Relaxed surfaces of BiMoClO4 (C2/m)

Miller indices refer to the conventional cell with roughly a = 5.5 Å, b = 5.4 Å, c = 15.2 Å, beta = 90.5°. A slab's termination, or an adsorbate's site, needn't be the most stable one. Unless it was free, the lattice is the bulk crystal's, which may come from another functional.

A (001) slab (2 Bi, 2 Cl, 2 Mo and 8 O atoms), relaxed in r2SCAN+rVV10:
14
Lattice="3.7699 0 0 0.0053 3.7699 0 0 0 29.5758" pbc="T T F"
O 1.046 2.728 7.322
Mo 1.027 2.747 8.981
O 1.175 0.751 9.402
O 3.023 2.596 9.402
Cl 1.131 2.642 12.108
Bi 3.014 0.757 13.491
O 1.129 0.758 14.788
O 3.016 2.642 14.788
Bi 1.131 2.643 16.084
Cl 3.013 0.758 17.467
O 1.122 0.804 20.174
O 2.97 2.649 20.174
Mo 3.117 0.654 20.594
O 3.099 0.672 22.254

A (001) slab (4 Bi, 4 Cl, 4 Mo and 16 O atoms), relaxed in r2SCAN+rVV10 with the first 16 atoms held:
28
Lattice="3.7699 0 0 0.0053 3.7699 0 0 0 45.3965" pbc="T T F"
O 1.129 0.758 14.788
O 3.016 2.642 14.788
Bi 1.131 2.643 16.085
Cl 3.013 0.758 17.476
O 1.12 0.803 20.203
O 2.97 2.651 20.203
Mo 3.122 0.649 20.625
O 3.103 0.668 22.286
O 1.226 2.548 23.111
Mo 1.207 2.567 24.771
O 1.359 0.565 25.193
O 3.209 2.412 25.193
Cl 1.316 2.457 27.921
Bi 3.198 0.572 29.311
O 1.313 0.573 30.609
O 3.201 2.458 30.609
O 1.046 2.728 7.322
Mo 1.027 2.747 8.981
O 1.175 0.751 9.402
O 3.023 2.596 9.402
Cl 1.131 2.642 12.108
Bi 3.014 0.757 13.491
Bi 1.316 2.458 31.905
Cl 3.198 0.573 33.288
O 1.306 0.619 35.994
O 3.155 2.464 35.994
Mo 3.302 0.469 36.415
O 3.284 0.487 38.075
